Relaxed structures: I41/a SrMoO4(101) on I4/mmm Bi2O2Se(112)

2 cells of SrMoO4(101) on 2 of Bi2O2Se(112), with [010] along [1-10]; the film is strained by +2.6% and +1.9% in the plane and −1.6% along its normal. The learned potential PET-MAD placed the film on the substrate, for up to three pairs of terminations. DFT then relaxed up to 6 Å on each side of the interface, with the rest of the substrate held and the rest of the film rigid, and the same atoms of each slab alone.

The interface (36 Bi, 16 Mo, 100 O, 18 Se and 16 Sr atoms), relaxed in r2SCAN+rVV10:
186
Lattice="5.4935 0 0 0 13.4016 0 0 0 53.76" pbc="T T F"
Bi 2.745 0.804 6.597
Bi 2.745 7.505 6.597
O 1.435 5.794 6.935
O 4.054 5.794 6.934
O 1.435 12.495 6.935
O 4.054 12.495 6.934
Se 5.486 2.231 6.958
Se 5.486 8.931 6.958
Bi 2.744 4.15 7.569
Bi 2.744 10.851 7.569
Bi 5.492 6.309 8.521
Bi 5.492 13.009 8.521
Se 2.746 1.183 9.322
O 1.396 4.517 9.34
O 4.093 4.517 9.338
Se 2.746 7.884 9.322
O 1.396 11.218 9.34
O 4.093 11.218 9.338
Bi 0.001 2.854 10.024
Bi 0.001 9.555 10.024
Bi 2.747 5.119 11.119
Bi 2.747 11.819 11.119
Se 0 0.055 11.855
O 1.373 3.405 11.855
O 4.12 3.405 11.855
Se 0 6.756 11.855
O 1.373 10.106 11.855
O 4.12 10.106 11.855
Bi 2.747 1.692 12.591
Bi 2.747 8.393 12.591
Bi 0 3.993 13.624
Bi 0 10.693 13.624
O 1.373 2.279 14.36
O 4.12 2.279 14.36
Se 2.747 5.63 14.36
O 1.373 8.98 14.36
O 4.12 8.98 14.36
Se 2.747 12.33 14.36
Bi 0 0.566 15.096
Bi 0 7.267 15.096
Bi 2.747 2.867 16.13
Bi 2.747 9.568 16.13
O 1.373 1.153 16.866
O 4.12 1.153 16.866
Se 0 4.504 16.866
O 1.373 7.854 16.866
O 4.12 7.854 16.866
Se 0 11.204 16.866
Bi 2.747 6.141 17.601
Bi 2.747 12.842 17.601
Bi 0 1.741 18.635
Bi 0 8.441 18.635
O 1.373 0.027 19.371
O 4.12 0.027 19.371
Se 2.747 3.378 19.371
O 1.373 6.728 19.371
O 4.12 6.728 19.371
Se 2.747 10.079 19.371
Bi 0 5.015 20.107
Bi 0 11.716 20.107
Bi 2.747 0.615 21.141
Bi 2.747 7.316 21.141
Se 0 2.252 21.876
O 1.373 5.602 21.876
O 4.12 5.602 21.876
Se 0 8.953 21.876
O 1.373 12.303 21.876
O 4.12 12.303 21.876
Bi 2.684 3.911 22.565
Bi 2.811 10.624 22.589
Bi 5.414 6.226 23.681
Bi 0.082 12.908 23.71
Se 2.769 1.112 24.29
O 1.282 4.502 24.358
O 3.987 4.548 24.388
O 4.197 11.145 24.402
O 1.495 11.205 24.419
Se 2.73 7.852 24.505
Bi 5.343 2.838 25.242
Bi 0.208 9.462 25.269
Bi 2.583 5.056 26.068
Bi 2.937 11.673 26.121
Se 0.094 0.028 26.703
O 1.325 3.291 26.836
Se 5.362 6.663 26.806
O 3.938 3.344 26.873
O 1.607 10.04 26.914
O 4.301 10.058 27.008
Bi 2.56 1.56 27.102
Bi 3.04 8.358 27.494
Sr 0.373 10.886 28.984
O 2.22 6.237 29.183
O 4.074 12.645 29.155
Sr 3.825 4.146 29.277
O 2.887 1.773 29.537
O 0.332 8.407 29.551
O 2.991 9.346 29.756
O 0.188 2.672 29.986
Mo 0.958 6.918 30.236
Mo 3.2 0.178 30.328
O 5.114 5.773 30.54
O 1.707 12.617 30.475
O 2.211 4.209 31.248
O 4.801 10.836 31.267
Mo 3.561 9.599 31.436
Mo 0.913 3.011 31.527
O 4.158 0.332 31.817
O 1.71 7.286 31.807
O 1.601 1.518 32.234
O 4.335 8.212 32.231
O 2.219 10.216 32.422
O 5.053 3.569 32.551
Sr 3.599 5.765 32.706
Sr 0.718 12.426 32.725
Sr 3.565 1.818 33.881
Sr 0.817 8.523 33.877
O 2.082 4.004 34.036
O 4.821 10.692 34.043
O 0.041 6.029 34.34
O 2.788 12.73 34.34
O 0.031 0.348 34.76
O 2.778 7.049 34.76
Mo 0.788 4.608 35.092
Mo 3.535 11.309 35.092
O 4.984 3.428 35.391
O 2.238 10.129 35.391
O 2.101 1.877 36.023
O 4.848 8.578 36.023
Mo 0.8 0.702 36.321
Mo 3.547 7.402 36.321
O 1.555 4.958 36.656
O 4.302 11.659 36.656
O 4.289 5.982 37.08
O 1.542 12.682 37.08
O 4.994 1.277 37.392
O 2.247 7.978 37.392
Sr 3.537 3.474 37.519
Sr 0.791 10.175 37.519
Sr 0.799 6.252 38.724
Sr 3.546 12.952 38.724
O 2.09 1.751 38.853
O 4.836 8.452 38.853
O 0.041 3.744 39.171
O 2.788 10.445 39.171
O 2.778 4.764 39.591
O 0.031 11.465 39.591
Mo 0.788 2.323 39.923
Mo 3.535 9.024 39.923
O 4.984 1.143 40.222
O 2.238 7.844 40.222
O 4.848 6.293 40.854
O 2.101 12.994 40.854
Mo 3.547 5.118 41.153
Mo 0.8 11.818 41.153
O 1.555 2.673 41.487
O 4.302 9.374 41.487
O 4.289 3.697 41.911
O 1.542 10.398 41.911
O 2.247 5.693 42.223
O 4.994 12.394 42.223
Sr 3.537 1.189 42.35
Sr 0.791 7.89 42.35
Sr 0.777 3.924 43.551
Sr 3.523 10.625 43.551
O 4.879 6.163 43.721
O 2.132 12.864 43.721
O 0.039 1.483 43.977
O 2.785 8.184 43.977
O 2.727 2.54 44.532
O 5.473 9.241 44.532
Mo 0.763 0.035 44.711
Mo 3.51 6.736 44.711
O 2.204 5.539 44.927
O 4.951 12.24 44.927
O 4.938 3.966 45.797
O 2.191 10.667 45.797
Mo 3.509 2.914 46.093
Mo 0.762 9.615 46.093
O 1.401 0.284 46.319
O 4.148 6.985 46.319
O 4.042 1.425 46.859
Sr 0.795 5.719 46.864
O 1.295 8.126 46.859
Sr 3.541 12.42 46.864
O 2.423 3.776 47.174
O 5.17 10.477 47.174

The strained slab of I41/a SrMoO4(101) alone (16 Mo, 64 O and 16 Sr atoms), relaxed in r2SCAN+rVV10:
96
Lattice="5.4935 0 0 0 13.4016 0 0 0 32" pbc="T T F"
O 1.925 5.941 6.949
O 4.672 12.642 6.949
O 3.063 1.592 7.274
Sr 3.555 4 7.254
O 0.316 8.293 7.274
Sr 0.808 10.701 7.255
O 0.21 2.736 7.805
O 2.957 9.437 7.805
Mo 3.589 0.099 8.038
Mo 0.842 6.8 8.038
O 4.904 5.752 8.33
O 2.157 12.453 8.33
O 2.155 4.182 9.2
O 4.901 10.883 9.2
Mo 0.844 2.99 9.414
Mo 3.591 9.69 9.413
O 4.372 0.469 9.599
O 1.625 7.17 9.599
O 1.565 1.533 10.134
O 4.312 8.234 10.134
O 4.97 3.565 10.401
O 2.223 10.266 10.401
Sr 3.573 5.794 10.582
Sr 0.827 12.495 10.582
Sr 3.569 1.82 11.745
Sr 0.822 8.52 11.745
O 2.081 4.007 11.917
O 4.827 10.708 11.917
O 0.05 6.043 12.219
O 2.797 12.743 12.219
O 0.04 0.361 12.64
O 2.787 7.062 12.64
Mo 0.797 4.621 12.972
Mo 3.544 11.322 12.972
O 4.994 3.442 13.271
O 2.247 10.142 13.271
O 2.11 1.891 13.902
O 4.857 8.592 13.902
Mo 0.809 0.715 14.201
Mo 3.556 7.416 14.201
O 1.564 4.972 14.536
O 4.311 11.673 14.536
O 4.298 5.995 14.96
O 1.551 12.696 14.96
O 5.003 1.291 15.271
O 2.256 7.991 15.271
Sr 3.546 3.488 15.398
Sr 0.8 10.188 15.398
Sr 0.808 6.265 16.604
Sr 3.555 12.966 16.604
O 2.099 1.765 16.732
O 4.845 8.465 16.732
O 0.05 3.758 17.05
O 2.797 10.459 17.05
O 2.787 4.777 17.471
O 0.04 11.478 17.471
Mo 0.797 2.336 17.803
Mo 3.544 9.037 17.803
O 4.994 1.157 18.102
O 2.247 7.857 18.102
O 4.857 6.307 18.733
O 2.11 13.008 18.733
Mo 3.556 5.131 19.032
Mo 0.809 11.832 19.032
O 1.564 2.687 19.367
O 4.311 9.388 19.367
O 4.298 3.71 19.791
O 1.551 10.411 19.791
O 2.256 5.707 20.102
O 5.003 12.407 20.102
Sr 3.546 1.203 20.229
Sr 0.8 7.904 20.229
Sr 0.786 3.937 21.431
Sr 3.532 10.638 21.431
O 4.888 6.177 21.601
O 2.141 12.877 21.601
O 0.048 1.497 21.857
O 2.794 8.197 21.857
O 2.736 2.553 22.412
O 5.482 9.254 22.412
Mo 0.772 0.049 22.59
Mo 3.519 6.749 22.59
O 2.213 5.553 22.806
O 4.96 12.253 22.806
O 4.947 3.979 23.677
O 2.2 10.68 23.677
Mo 3.518 2.928 23.973
Mo 0.771 9.629 23.973
O 1.411 0.298 24.198
O 4.157 6.999 24.198
O 4.051 1.439 24.739
Sr 0.804 5.732 24.744
O 1.304 8.14 24.739
Sr 3.55 12.433 24.744
O 2.432 3.79 25.054
O 5.179 10.491 25.054
